Relaxed surfaces of Ba13Bi11O36 (P-1)

Miller indices refer to the conventional cell with roughly a = 10.8 Å, b = 10.9 Å, c = 10.9 Å, alpha = 60.0°, beta = 70.2°, gamma = 80.3°. A slab's termination, or an adsorbate's site, needn't be the most stable one. Unless it was free, the lattice is the bulk crystal's, which may come from another functional.

A (010) slab (Ba13Bi11O36), relaxed in RPBE:
60
Lattice="10.9322 0 0 -3.6957 10.2793 0 0 0 24.842" pbc="T T F"
O 8.23 3.659 8.109
O 6.062 8.086 8.194
O 0.905 8.986 8.161
O 2.27 3.159 8.264
O 8.696 0.725 8.864
Ba 3.48 8.688 8.993
Bi 6.962 9.724 9.042
Ba -0.186 3.592 9.076
Bi 3.301 4.717 9.141
Ba 7.105 5.916 9.114
O 1.609 6.204 9.209
Ba 3.507 1.05 9.297
Bi 7.344 2.302 9.39
Bi -0.007 7.665 9.424
O 5.522 3.458 9.477
O -1.755 8.961 9.541
O -1.216 6.011 9.862
O 6.177 0.671 10.366
O 4.19 6.898 10.814
O 0.846 1.685 10.928
O 8.328 3.029 11.053
O 2.904 4.042 11.146
O 6.435 9.174 11.062
O 0.752 8.416 11.292
O 6.858 6.12 11.854
O 3.564 1.045 12.035
Bi 5.434 7.595 12.323
Ba -1.987 9.137 12.34
Ba 5.303 3.827 12.37
Ba -1.812 5.073 12.421
Bi 1.807 10.212 12.421
Ba 9.296 1.008 12.502
Bi 1.875 2.551 12.519
Ba 2.006 6.318 12.472
O 3.746 9.101 12.807
O 0.451 4.026 12.988
O 6.557 1.73 13.55
O 4.405 6.104 13.696
O 0.874 0.972 13.78
O -1.019 7.117 13.789
O 6.463 8.461 13.914
O 3.119 3.248 14.028
O 1.132 9.475 14.476
O 8.525 4.134 14.98
O 9.064 1.184 15.301
Bi 7.316 2.481 15.418
O 1.787 6.688 15.365
Bi -0.035 7.844 15.452
Ba 3.802 9.096 15.545
O 5.7 3.942 15.633
Ba 0.204 4.23 15.728
Bi 4.008 5.428 15.701
Bi 0.347 0.422 15.8
Ba 3.83 1.458 15.849
Ba 7.495 6.553 15.766
O -1.387 9.421 15.978
O 1.247 2.059 16.648
O 5.039 6.986 16.578
O 6.404 1.159 16.681
O -0.921 6.486 16.733

A (010) slab with O added as an adsorbate (Ba13Bi11O37), relaxed in RPBE with the first 36 atoms held:
61
Lattice="-3.6957 10.2793 0 -10.9322 0 0 0 0 24.842" pbc="T T F"
O -2.702 3.659 6.859
O -4.87 8.086 6.944
O -10.028 8.986 6.911
O -8.662 3.159 7.014
O -2.237 0.725 7.614
Ba -7.453 8.688 7.743
Ba -11.118 3.592 7.826
Bi -3.97 9.724 7.792
Bi -7.631 4.717 7.891
Ba -3.827 5.916 7.864
Ba -7.425 1.05 8.047
O -9.323 6.204 7.959
Bi -3.588 2.302 8.14
O -5.41 3.458 8.227
Bi -10.939 7.665 8.174
O -12.687 8.961 8.291
O -12.148 6.011 8.612
O -4.755 0.671 9.116
O -6.742 6.898 9.564
O -10.087 1.685 9.678
O -2.605 3.029 9.803
O -4.497 9.174 9.812
O -8.028 4.042 9.896
O -10.18 8.416 10.042
O -4.074 6.12 10.604
O -7.369 1.045 10.785
Ba -5.63 3.827 11.12
Bi -5.498 7.595 11.073
Ba -12.919 9.137 11.09
Ba -12.744 5.073 11.171
Ba -8.926 6.318 11.222
Bi -9.126 10.212 11.171
Ba -1.637 1.008 11.252
Bi -9.057 2.551 11.269
O -7.187 9.101 11.557
O -10.481 4.026 11.738
O -4.389 1.757 12.333
O -10.058 0.964 12.537
O -6.566 6.111 12.458
O -4.461 8.443 12.675
O -7.824 3.254 12.788
O -12.051 7.089 12.773
O -9.709 9.409 13.28
O -2.429 4.17 13.661
O -1.847 1.262 14.054
Bi -3.61 2.521 14.167
O -9.294 6.473 14.255
Bi -10.906 7.944 14.259
Ba -7.059 9.182 14.297
O -5.212 4.017 14.412
Ba -10.739 4.074 14.436
Bi -6.998 5.43 14.458
Ba -3.57 6.489 14.508
Bi -10.541 0.38 14.569
Ba -7.066 1.508 14.622
O -12.27 9.538 14.754
O -5.975 7.009 15.313
O -4.504 1.202 15.444
O -9.646 2.026 15.407
O -12.144 6.988 16.111
O -12.137 5.652 16.275

A (010) slab with O added as an adsorbate (Ba13Bi11O37), relaxed in RPBE with the first 36 atoms held:
61
Lattice="-3.6957 10.2793 0 -10.9322 0 0 0 0 24.842" pbc="T T F"
O -2.702 3.659 6.859
O -4.87 8.086 6.944
O -10.028 8.986 6.911
O -8.662 3.159 7.014
O -2.237 0.725 7.614
Ba -7.453 8.688 7.743
Ba -11.118 3.592 7.826
Bi -3.97 9.724 7.792
Bi -7.631 4.717 7.891
Ba -3.827 5.916 7.864
Ba -7.425 1.05 8.047
O -9.323 6.204 7.959
Bi -3.588 2.302 8.14
O -5.41 3.458 8.227
Bi -10.939 7.665 8.174
O -12.687 8.961 8.291
O -12.148 6.011 8.612
O -4.755 0.671 9.116
O -6.742 6.898 9.564
O -10.087 1.685 9.678
O -2.605 3.029 9.803
O -4.497 9.174 9.812
O -8.028 4.042 9.896
O -10.18 8.416 10.042
O -4.074 6.12 10.604
O -7.369 1.045 10.785
Ba -5.63 3.827 11.12
Bi -5.498 7.595 11.073
Ba -12.919 9.137 11.09
Ba -12.744 5.073 11.171
Ba -8.926 6.318 11.222
Bi -9.126 10.212 11.171
Ba -1.637 1.008 11.252
Bi -9.057 2.551 11.269
O -7.187 9.101 11.557
O -10.481 4.026 11.738
O -4.349 1.767 12.33
O -6.538 6.099 12.442
O -10.049 0.961 12.546
O -12.006 7.083 12.732
O -4.462 8.461 12.667
O -7.838 3.255 12.803
O -9.741 9.44 13.285
O -2.376 4.196 13.753
O -1.838 1.258 14.065
O -9.206 6.472 14.133
Bi -3.603 2.541 14.177
Bi -10.885 7.918 14.249
Ba -7.08 9.196 14.292
O -5.203 4.018 14.359
Ba -10.707 4.092 14.416
Bi -7.026 5.436 14.434
Ba -3.63 6.526 14.46
Bi -10.561 0.383 14.571
Ba -7.075 1.479 14.618
O -12.35 9.415 14.788
O -6.018 7.025 15.296
O -4.518 1.219 15.443
O -9.645 2.024 15.404
O -11.535 6.401 16.058
O -12.75 6.499 16.586

A (010) slab with O added as an adsorbate (Ba13Bi11O37), relaxed in RPBE with the first 36 atoms held:
61
Lattice="-3.6957 10.2793 0 -10.9322 0 0 0 0 24.842" pbc="T T F"
O -2.702 3.659 6.859
O -4.87 8.086 6.944
O -10.028 8.986 6.911
O -8.662 3.159 7.014
O -2.237 0.725 7.614
Ba -7.453 8.688 7.743
Ba -11.118 3.592 7.826
Bi -3.97 9.724 7.792
Bi -7.631 4.717 7.891
Ba -3.827 5.916 7.864
Ba -7.425 1.05 8.047
O -9.323 6.204 7.959
Bi -3.588 2.302 8.14
O -5.41 3.458 8.227
Bi -10.939 7.665 8.174
O -12.687 8.961 8.291
O -12.148 6.011 8.612
O -4.755 0.671 9.116
O -6.742 6.898 9.564
O -10.087 1.685 9.678
O -2.605 3.029 9.803
O -4.497 9.174 9.812
O -8.028 4.042 9.896
O -10.18 8.416 10.042
O -4.074 6.12 10.604
O -7.369 1.045 10.785
Ba -5.63 3.827 11.12
Bi -5.498 7.595 11.073
Ba -12.919 9.137 11.09
Ba -12.744 5.073 11.171
Ba -8.926 6.318 11.222
Bi -9.126 10.212 11.171
Ba -1.637 1.008 11.252
Bi -9.057 2.551 11.269
O -7.187 9.101 11.557
O -10.481 4.026 11.738
O -4.338 1.779 12.402
O -10.097 0.987 12.541
O -6.493 6.08 12.462
O -11.832 7.122 12.544
O -4.456 8.47 12.666
O -7.829 3.25 12.792
O -9.742 9.538 13.461
O -2.425 4.265 13.715
O -9.067 6.674 14.081
O -1.925 1.181 14.193
Bi -3.571 2.6 14.207
Bi -10.883 7.873 14.224
Ba -7.024 8.988 14.252
O -5.379 3.773 14.512
Ba -10.688 4.268 14.459
Bi -6.906 5.424 14.472
Bi -10.592 0.42 14.564
Ba -7.177 1.489 14.606
Ba -3.312 6.734 14.556
O -12.465 9.322 14.656
O -5.8 6.945 15.319
O -9.652 2.058 15.386
O -11.722 6.522 15.535
O -4.655 1.443 16.09
O -4.299 0.208 16.417

A (010) slab with O added as an adsorbate (Ba13Bi11O37), relaxed in RPBE with the first 36 atoms held:
61
Lattice="-3.6957 10.2793 0 -10.9322 0 0 0 0 24.842" pbc="T T F"
O -2.702 3.659 6.859
O -4.87 8.086 6.944
O -10.028 8.986 6.911
O -8.662 3.159 7.014
O -2.237 0.725 7.614
Ba -7.453 8.688 7.743
Ba -11.118 3.592 7.826
Bi -3.97 9.724 7.792
Bi -7.631 4.717 7.891
Ba -3.827 5.916 7.864
Ba -7.425 1.05 8.047
O -9.323 6.204 7.959
Bi -3.588 2.302 8.14
O -5.41 3.458 8.227
Bi -10.939 7.665 8.174
O -12.687 8.961 8.291
O -12.148 6.011 8.612
O -4.755 0.671 9.116
O -6.742 6.898 9.564
O -10.087 1.685 9.678
O -2.605 3.029 9.803
O -4.497 9.174 9.812
O -8.028 4.042 9.896
O -10.18 8.416 10.042
O -4.074 6.12 10.604
O -7.369 1.045 10.785
Ba -5.63 3.827 11.12
Bi -5.498 7.595 11.073
Ba -12.919 9.137 11.09
Ba -12.744 5.073 11.171
Ba -8.926 6.318 11.222
Bi -9.126 10.212 11.171
Ba -1.637 1.008 11.252
Bi -9.057 2.551 11.269
O -7.187 9.101 11.557
O -10.481 4.026 11.738
O -4.422 1.656 12.324
O -6.511 6.082 12.436
O -10.078 0.971 12.526
O -11.804 7.102 12.488
O -4.487 8.477 12.666
O -7.83 3.245 12.781
O -9.797 9.472 13.249
O -2.372 4.406 13.602
O -1.935 1.233 14.019
O -9.017 6.699 14.096
Bi -10.892 7.842 14.169
Bi -3.736 2.333 14.315
O -5.369 3.709 14.307
Ba -7.129 9.025 14.294
Bi -6.934 5.42 14.426
Bi -10.588 0.386 14.532
Ba -10.743 4.207 14.522
Ba -7.154 1.415 14.597
O -12.457 9.308 14.621
Ba -3.327 6.672 14.689
O -2.495 4.057 15.076
O -5.856 6.927 15.329
O -9.668 1.998 15.402
O -4.624 0.935 15.509
O -11.676 6.552 15.549

A (010) slab with Cl added as an adsorbate (Ba13Bi11ClO36), relaxed in RPBE with the first 36 atoms held:
61
Lattice="-3.6957 10.2793 0 -10.9322 0 0 0 0 24.842" pbc="T T F"
O -2.702 3.659 6.859
O -4.87 8.086 6.944
O -10.028 8.986 6.911
O -8.662 3.159 7.014
O -2.237 0.725 7.614
Ba -7.453 8.688 7.743
Ba -11.118 3.592 7.826
Bi -3.97 9.724 7.792
Bi -7.631 4.717 7.891
Ba -3.827 5.916 7.864
Ba -7.425 1.05 8.047
O -9.323 6.204 7.959
Bi -3.588 2.302 8.14
O -5.41 3.458 8.227
Bi -10.939 7.665 8.174
O -12.687 8.961 8.291
O -12.148 6.011 8.612
O -4.755 0.671 9.116
O -6.742 6.898 9.564
O -10.087 1.685 9.678
O -2.605 3.029 9.803
O -4.497 9.174 9.812
O -8.028 4.042 9.896
O -10.18 8.416 10.042
O -4.074 6.12 10.604
O -7.369 1.045 10.785
Ba -5.63 3.827 11.12
Bi -5.498 7.595 11.073
Ba -12.919 9.137 11.09
Ba -12.744 5.073 11.171
Ba -8.926 6.318 11.222
Bi -9.126 10.212 11.171
Ba -1.637 1.008 11.252
Bi -9.057 2.551 11.269
O -7.187 9.101 11.557
O -10.481 4.026 11.738
O -4.474 1.61 12.228
O -6.545 6.1 12.442
O -11.878 7.106 12.444
O -10.039 0.948 12.517
O -4.567 8.538 12.658
O -7.803 3.251 12.753
O -9.856 9.477 13.045
O -2.539 4.001 13.439
O -1.839 1.137 14.031
O -9.095 6.797 14.106
Bi -10.976 7.783 14.148
Bi -3.582 2.417 14.306
Ba -7.096 8.998 14.285
O -5.287 3.838 14.392
Bi -6.957 5.35 14.423
Bi -10.584 0.332 14.52
Ba -7.092 1.42 14.56
Ba -10.9 4.057 14.561
O -12.214 9.386 14.728
Ba -3.454 6.14 14.949
O -4.583 0.954 15.304
O -9.681 1.954 15.376
O -11.82 6.402 15.415
O -5.908 6.856 15.364
Cl -2.585 3.49 16.628

A (010) slab with Cl added as an adsorbate (Ba13Bi11ClO36), relaxed in RPBE with the first 36 atoms held:
61
Lattice="-3.6957 10.2793 0 -10.9322 0 0 0 0 24.842" pbc="T T F"
O -2.702 3.659 6.859
O -4.87 8.086 6.944
O -10.028 8.986 6.911
O -8.662 3.159 7.014
O -2.237 0.725 7.614
Ba -7.453 8.688 7.743
Ba -11.118 3.592 7.826
Bi -3.97 9.724 7.792
Bi -7.631 4.717 7.891
Ba -3.827 5.916 7.864
Ba -7.425 1.05 8.047
O -9.323 6.204 7.959
Bi -3.588 2.302 8.14
O -5.41 3.458 8.227
Bi -10.939 7.665 8.174
O -12.687 8.961 8.291
O -12.148 6.011 8.612
O -4.755 0.671 9.116
O -6.742 6.898 9.564
O -10.087 1.685 9.678
O -2.605 3.029 9.803
O -4.497 9.174 9.812
O -8.028 4.042 9.896
O -10.18 8.416 10.042
O -4.074 6.12 10.604
O -7.369 1.045 10.785
Ba -5.63 3.827 11.12
Bi -5.498 7.595 11.073
Ba -12.919 9.137 11.09
Ba -12.744 5.073 11.171
Ba -8.926 6.318 11.222
Bi -9.126 10.212 11.171
Ba -1.637 1.008 11.252
Bi -9.057 2.551 11.269
O -7.187 9.101 11.557
O -10.481 4.026 11.738
O -4.398 1.685 12.189
O -6.549 6.112 12.406
O -10.118 0.991 12.491
O -11.844 7.071 12.471
O -4.455 8.474 12.628
O -7.818 3.196 12.801
O -9.806 9.513 13.076
O -2.327 4.04 13.632
O -1.955 1.097 14.019
O -9.157 6.62 14.013
Bi -3.623 2.492 14.084
O -5.092 4.113 14.115
Bi -10.967 7.765 14.241
Bi -6.916 5.406 14.402
Ba -3.449 6.526 14.445
O -12.487 9.28 14.418
Bi -10.665 0.342 14.48
Ba -10.695 4.167 14.468
Ba -7.284 9.092 14.46
Ba -7.188 1.278 14.7
O -5.911 6.969 15.287
O -4.587 1.339 15.419
O -9.732 1.931 15.393
O -11.931 6.347 15.383
Cl -9.81 8.96 16.45

A (010) slab with Cl added as an adsorbate (Ba13Bi11ClO36), relaxed in RPBE with the first 36 atoms held:
61
Lattice="-3.6957 10.2793 0 -10.9322 0 0 0 0 24.842" pbc="T T F"
O -2.702 3.659 6.859
O -4.87 8.086 6.944
O -10.028 8.986 6.911
O -8.662 3.159 7.014
O -2.237 0.725 7.614
Ba -7.453 8.688 7.743
Ba -11.118 3.592 7.826
Bi -3.97 9.724 7.792
Bi -7.631 4.717 7.891
Ba -3.827 5.916 7.864
Ba -7.425 1.05 8.047
O -9.323 6.204 7.959
Bi -3.588 2.302 8.14
O -5.41 3.458 8.227
Bi -10.939 7.665 8.174
O -12.687 8.961 8.291
O -12.148 6.011 8.612
O -4.755 0.671 9.116
O -6.742 6.898 9.564
O -10.087 1.685 9.678
O -2.605 3.029 9.803
O -4.497 9.174 9.812
O -8.028 4.042 9.896
O -10.18 8.416 10.042
O -4.074 6.12 10.604
O -7.369 1.045 10.785
Ba -5.63 3.827 11.12
Bi -5.498 7.595 11.073
Ba -12.919 9.137 11.09
Ba -12.744 5.073 11.171
Ba -8.926 6.318 11.222
Bi -9.126 10.212 11.171
Ba -1.637 1.008 11.252
Bi -9.057 2.551 11.269
O -7.187 9.101 11.557
O -10.481 4.026 11.738
O -4.375 1.792 12.344
O -6.529 6.088 12.516
O -10.018 0.984 12.567
O -12.001 7.106 12.574
O -4.47 8.392 12.711
O -7.789 3.331 12.919
O -9.755 9.325 13.529
O -2.41 4.146 13.72
O -1.889 1.211 14.069
O -9.234 6.413 14.058
Bi -3.624 2.503 14.176
Bi -10.974 7.735 14.25
Bi -7.117 5.099 14.264
Ba -7.164 9.163 14.265
O -5.184 4.04 14.412
Ba -10.802 4.104 14.517
Ba -3.416 6.513 14.492
Bi -10.571 0.347 14.58
Ba -7.115 1.28 14.683
O -12.4 9.311 14.751
O -4.549 1.191 15.445
O -9.651 1.965 15.453
O -11.884 6.403 15.533
O -5.953 7.041 15.495
Cl -6.14 6.946 17.193

A (010) slab with H added as an adsorbate (Ba13Bi11HO36), relaxed in RPBE with the first 36 atoms held:
61
Lattice="-3.6957 10.2793 0 -10.9322 0 0 0 0 24.842" pbc="T T F"
O -2.702 3.659 6.859
O -4.87 8.086 6.944
O -10.028 8.986 6.911
O -8.662 3.159 7.014
O -2.237 0.725 7.614
Ba -7.453 8.688 7.743
Ba -11.118 3.592 7.826
Bi -3.97 9.724 7.792
Bi -7.631 4.717 7.891
Ba -3.827 5.916 7.864
Ba -7.425 1.05 8.047
O -9.323 6.204 7.959
Bi -3.588 2.302 8.14
O -5.41 3.458 8.227
Bi -10.939 7.665 8.174
O -12.687 8.961 8.291
O -12.148 6.011 8.612
O -4.755 0.671 9.116
O -6.742 6.898 9.564
O -10.087 1.685 9.678
O -2.605 3.029 9.803
O -4.497 9.174 9.812
O -8.028 4.042 9.896
O -10.18 8.416 10.042
O -4.074 6.12 10.604
O -7.369 1.045 10.785
Ba -5.63 3.827 11.12
Bi -5.498 7.595 11.073
Ba -12.919 9.137 11.09
Ba -12.744 5.073 11.171
Ba -8.926 6.318 11.222
Bi -9.126 10.212 11.171
Ba -1.637 1.008 11.252
Bi -9.057 2.551 11.269
O -7.187 9.101 11.557
O -10.481 4.026 11.738
O -4.295 1.835 12.382
O -6.562 6.111 12.476
O -10.03 0.944 12.585
O -12.039 7.103 12.745
O -4.425 8.434 12.666
O -7.838 3.249 12.822
O -9.773 9.459 13.396
O -2.328 4.176 13.777
O -1.812 1.215 14.121
Bi -3.572 2.559 14.208
O -9.284 6.601 14.256
Bi -10.935 7.914 14.271
Ba -7.105 9.158 14.271
O -5.127 4.12 14.416
Ba -10.675 4.157 14.446
Bi -6.913 5.424 14.482
Ba -3.528 6.568 14.456
Bi -10.627 0.422 14.588
Ba -7.096 1.455 14.61
O -12.283 9.337 15.01
O -5.941 7.042 15.331
O -9.682 2.039 15.436
O -4.511 1.273 15.48
O -11.919 6.408 15.766
H -11.805 6.791 16.652

A (010) slab with OH added as an adsorbate (Ba13Bi11HO37), relaxed in RPBE with the first 36 atoms held:
62
Lattice="-3.6957 10.2793 0 -10.9322 0 0 0 0 24.842" pbc="T T F"
O -2.702 3.659 6.859
O -4.87 8.086 6.944
O -10.028 8.986 6.911
O -8.662 3.159 7.014
O -2.237 0.725 7.614
Ba -7.453 8.688 7.743
Ba -11.118 3.592 7.826
Bi -3.97 9.724 7.792
Bi -7.631 4.717 7.891
Ba -3.827 5.916 7.864
Ba -7.425 1.05 8.047
O -9.323 6.204 7.959
Bi -3.588 2.302 8.14
O -5.41 3.458 8.227
Bi -10.939 7.665 8.174
O -12.687 8.961 8.291
O -12.148 6.011 8.612
O -4.755 0.671 9.116
O -6.742 6.898 9.564
O -10.087 1.685 9.678
O -2.605 3.029 9.803
O -4.497 9.174 9.812
O -8.028 4.042 9.896
O -10.18 8.416 10.042
O -4.074 6.12 10.604
O -7.369 1.045 10.785
Ba -5.63 3.827 11.12
Bi -5.498 7.595 11.073
Ba -12.919 9.137 11.09
Ba -12.744 5.073 11.171
Ba -8.926 6.318 11.222
Bi -9.126 10.212 11.171
Ba -1.637 1.008 11.252
Bi -9.057 2.551 11.269
O -7.187 9.101 11.557
O -10.481 4.026 11.738
O -4.531 1.575 12.229
O -6.545 6.105 12.449
O -10.026 0.946 12.525
O -11.964 7.112 12.515
O -7.797 3.259 12.745
O -4.559 8.526 12.663
O -9.852 9.45 13.047
O -2.559 4 13.354
O -1.82 1.162 14.062
O -9.119 6.781 14.126
Bi -10.986 7.783 14.186
Ba -7.095 9.034 14.275
Bi -3.531 2.483 14.39
O -5.285 3.859 14.411
Bi -6.959 5.366 14.436
Bi -10.558 0.348 14.536
Ba -7.04 1.433 14.513
Ba -10.946 4.057 14.565
Ba -3.456 6.189 14.794
O -12.171 9.418 14.788
O -4.532 1.02 15.401
O -9.672 1.981 15.388
O -5.904 6.883 15.359
O -11.845 6.405 15.455
O -2.603 3.581 16.074
H -2.82 3.152 16.919

A (010) slab with N added as an adsorbate (Ba13Bi11NO36), relaxed in RPBE with the first 36 atoms held:
61
Lattice="-3.6957 10.2793 0 -10.9322 0 0 0 0 24.842" pbc="T T F"
O -2.702 3.659 6.859
O -4.87 8.086 6.944
O -10.028 8.986 6.911
O -8.662 3.159 7.014
O -2.237 0.725 7.614
Ba -7.453 8.688 7.743
Ba -11.118 3.592 7.826
Bi -3.97 9.724 7.792
Bi -7.631 4.717 7.891
Ba -3.827 5.916 7.864
Ba -7.425 1.05 8.047
O -9.323 6.204 7.959
Bi -3.588 2.302 8.14
O -5.41 3.458 8.227
Bi -10.939 7.665 8.174
O -12.687 8.961 8.291
O -12.148 6.011 8.612
O -4.755 0.671 9.116
O -6.742 6.898 9.564
O -10.087 1.685 9.678
O -2.605 3.029 9.803
O -4.497 9.174 9.812
O -8.028 4.042 9.896
O -10.18 8.416 10.042
O -4.074 6.12 10.604
O -7.369 1.045 10.785
Ba -5.63 3.827 11.12
Bi -5.498 7.595 11.073
Ba -12.919 9.137 11.09
Ba -12.744 5.073 11.171
Ba -8.926 6.318 11.222
Bi -9.126 10.212 11.171
Ba -1.637 1.008 11.252
Bi -9.057 2.551 11.269
O -7.187 9.101 11.557
O -10.481 4.026 11.738
O -4.328 1.729 12.235
O -6.609 6.099 12.444
O -10.079 0.961 12.52
O -11.991 7.123 12.536
O -4.471 8.439 12.67
O -7.802 3.219 12.809
O -9.871 9.574 13.183
O -2.229 3.993 13.798
O -1.961 0.99 14.014
O -4.95 4.234 14.011
O -9.101 6.863 14.014
Bi -3.569 2.451 14.112
Bi -10.961 7.862 14.169
Ba -7.225 9.015 14.3
Bi -6.752 5.337 14.444
Bi -10.705 0.291 14.48
Ba -3.317 6.503 14.521
Ba -10.526 4.24 14.635
O -12.349 9.377 14.731
Ba -7.271 1.484 14.819
O -5.856 6.947 15.325
O -4.606 1.321 15.428
O -9.909 1.865 15.487
O -11.777 6.485 15.472
N -7.917 4.101 15.618

A (010) slab with N added as an adsorbate (Ba13Bi11NO36), relaxed in RPBE with the first 36 atoms held:
61
Lattice="-3.6957 10.2793 0 -10.9322 0 0 0 0 24.842" pbc="T T F"
O -2.702 3.659 6.859
O -4.87 8.086 6.944
O -10.028 8.986 6.911
O -8.662 3.159 7.014
O -2.237 0.725 7.614
Ba -7.453 8.688 7.743
Ba -11.118 3.592 7.826
Bi -3.97 9.724 7.792
Bi -7.631 4.717 7.891
Ba -3.827 5.916 7.864
Ba -7.425 1.05 8.047
O -9.323 6.204 7.959
Bi -3.588 2.302 8.14
O -5.41 3.458 8.227
Bi -10.939 7.665 8.174
O -12.687 8.961 8.291
O -12.148 6.011 8.612
O -4.755 0.671 9.116
O -6.742 6.898 9.564
O -10.087 1.685 9.678
O -2.605 3.029 9.803
O -4.497 9.174 9.812
O -8.028 4.042 9.896
O -10.18 8.416 10.042
O -4.074 6.12 10.604
O -7.369 1.045 10.785
Ba -5.63 3.827 11.12
Bi -5.498 7.595 11.073
Ba -12.919 9.137 11.09
Ba -12.744 5.073 11.171
Ba -8.926 6.318 11.222
Bi -9.126 10.212 11.171
Ba -1.637 1.008 11.252
Bi -9.057 2.551 11.269
O -7.187 9.101 11.557
O -10.481 4.026 11.738
O -4.24 1.815 12.428
O -6.52 6.072 12.457
O -10.022 0.922 12.577
O -4.446 8.459 12.671
O -7.843 3.267 12.816
O -12.123 7.234 12.97
O -9.908 9.553 13.478
O -2.318 4.183 13.737
O -9.239 6.458 14.041
O -1.692 1.25 14.146
Bi -3.567 2.612 14.239
Ba -7.111 9.228 14.256
Bi -10.688 0.413 14.542
O -5.194 3.998 14.467
Ba -10.661 4.077 14.454
Bi -7.025 5.482 14.459
Ba -3.598 6.545 14.467
Bi -10.792 7.868 14.453
Ba -6.957 1.635 14.602
O -6.047 7.097 15.28
O -9.592 1.923 15.401
O -4.387 1.245 15.502
O -12.028 5.747 16.277
O -13.181 7.473 16.812
N -12.489 6.496 17.223

A (010) slab with C added as an adsorbate (Ba13Bi11CO36), relaxed in RPBE with the first 36 atoms held:
61
Lattice="-3.6957 10.2793 0 -10.9322 0 0 0 0 24.842" pbc="T T F"
O -2.702 3.659 6.859
O -4.87 8.086 6.944
O -10.028 8.986 6.911
O -8.662 3.159 7.014
O -2.237 0.725 7.614
Ba -7.453 8.688 7.743
Ba -11.118 3.592 7.826
Bi -3.97 9.724 7.792
Bi -7.631 4.717 7.891
Ba -3.827 5.916 7.864
Ba -7.425 1.05 8.047
O -9.323 6.204 7.959
Bi -3.588 2.302 8.14
O -5.41 3.458 8.227
Bi -10.939 7.665 8.174
O -12.687 8.961 8.291
O -12.148 6.011 8.612
O -4.755 0.671 9.116
O -6.742 6.898 9.564
O -10.087 1.685 9.678
O -2.605 3.029 9.803
O -4.497 9.174 9.812
O -8.028 4.042 9.896
O -10.18 8.416 10.042
O -4.074 6.12 10.604
O -7.369 1.045 10.785
Ba -5.63 3.827 11.12
Bi -5.498 7.595 11.073
Ba -12.919 9.137 11.09
Ba -12.744 5.073 11.171
Ba -8.926 6.318 11.222
Bi -9.126 10.212 11.171
Ba -1.637 1.008 11.252
Bi -9.057 2.551 11.269
O -7.187 9.101 11.557
O -10.481 4.026 11.738
O -4.5 1.839 12.481
O -6.407 6.044 12.482
O -10.045 0.99 12.606
O -4.404 8.508 12.615
O -7.831 3.258 12.832
O -11.9 7.055 12.773
O -9.799 9.351 13.439
O -2.543 4.524 13.923
O -1.884 1.365 14.039
O -8.984 6.233 14.202
Bi -3.589 2.559 14.302
Ba -10.693 4.063 14.331
Ba -7.195 9.276 14.312
Ba -3.529 6.94 14.409
Bi -10.919 7.872 14.42
Ba -7.166 1.318 14.516
Bi -7.032 5.515 14.473
Bi -10.621 0.396 14.624
O -12.621 9.236 14.825
O -6.028 7.145 15.298
O -4.701 1.229 15.536
O -9.662 2.023 15.467
O -10.938 4.076 17.696
C -10.557 3.138 18.299
O -10.194 2.226 18.937
